Relaxed crystal structures

RbSnSb (P63mc), relaxed in r2SCAN+rVV10:
{"group": "P6_3mc", "cell": {"a": 4.42, "c": 13.538}, "sites": [["Rb", "2b", "1/3", "2/3", 0], ["Sn", "2a", 0, 0, 0.2041], ["Sb", "2b", "1/3", "2/3", 0.3079]]}

LiZnSb (P63mc), relaxed in r2SCAN+rVV10:
{"group": "P6_3mc", "cell": {"a": 4.403, "c": 7.131}, "sites": [["Li", "2a", 0, 0, 0.17], ["Zn", "2b", "1/3", "2/3", 0.0038], ["Sb", "2b", "1/3", "2/3", 0.3865]]}

NaCdSb (P63mc), relaxed in r2SCAN+rVV10:
{"group": "P6_3mc", "cell": {"a": 4.806, "c": 7.683}, "sites": [["Na", "2a", 0, 0, 0.18], ["Cd", "2b", "1/3", "2/3", -0.009], ["Sb", "2b", "1/3", "2/3", 0.3812]]}

NaZnSb (P63mc), relaxed in r2SCAN+rVV10:
{"group": "P6_3mc", "cell": {"a": 4.562, "c": 7.374}, "sites": [["Na", "2a", 0, 0, 0.19], ["Zn", "2b", "1/3", "2/3", 0.0138], ["Sb", "2b", "1/3", "2/3", 0.4063]]}

KCdSb (P63/mmc), relaxed in r2SCAN+rVV10:
{"group": "P6_3/mmc", "cell": {"a": 4.813, "c": 10.012}, "sites": [["K", "2a", 0, 0, 0], ["Cd", "2c", "1/3", "2/3", 0.25], ["Sb", "2d", "1/3", "2/3", 0.75]]}

CaAgSb (P63mc), relaxed in r2SCAN+rVV10:
{"group": "P6_3mc", "cell": {"a": 4.718, "c": 7.643}, "sites": [["Ca", "2a", 0, 0, 0.19], ["Ag", "2b", "1/3", "2/3", -0.003], ["Sb", "2b", "1/3", "2/3", 0.4051]]}

LiCdSb (P63mc), relaxed in r2SCAN+rVV10:
{"group": "P6_3mc", "cell": {"a": 4.66, "c": 7.667}, "sites": [["Li", "2a", 0, 0, 0.17], ["Cd", "2b", "1/3", "2/3", -0.0607], ["Sb", "2b", "1/3", "2/3", 0.3131]]}

NaHgSb (P63mc), relaxed in r2SCAN+rVV10:
{"group": "P6_3mc", "cell": {"a": 4.791, "c": 7.732}, "sites": [["Na", "2a", 0, 0, 0.18], ["Hg", "2b", "1/3", "2/3", 0.0002], ["Sb", "2b", "1/3", "2/3", 0.3909]]}

NaPbSb (P63mc), relaxed in r2SCAN+rVV10:
{"group": "P6_3mc", "cell": {"a": 4.58, "c": 10.424}, "sites": [["Na", "2b", "1/3", "2/3", 0], ["Pb", "2a", 0, 0, 0.1966], ["Sb", "2b", "1/3", "2/3", 0.3376]]}
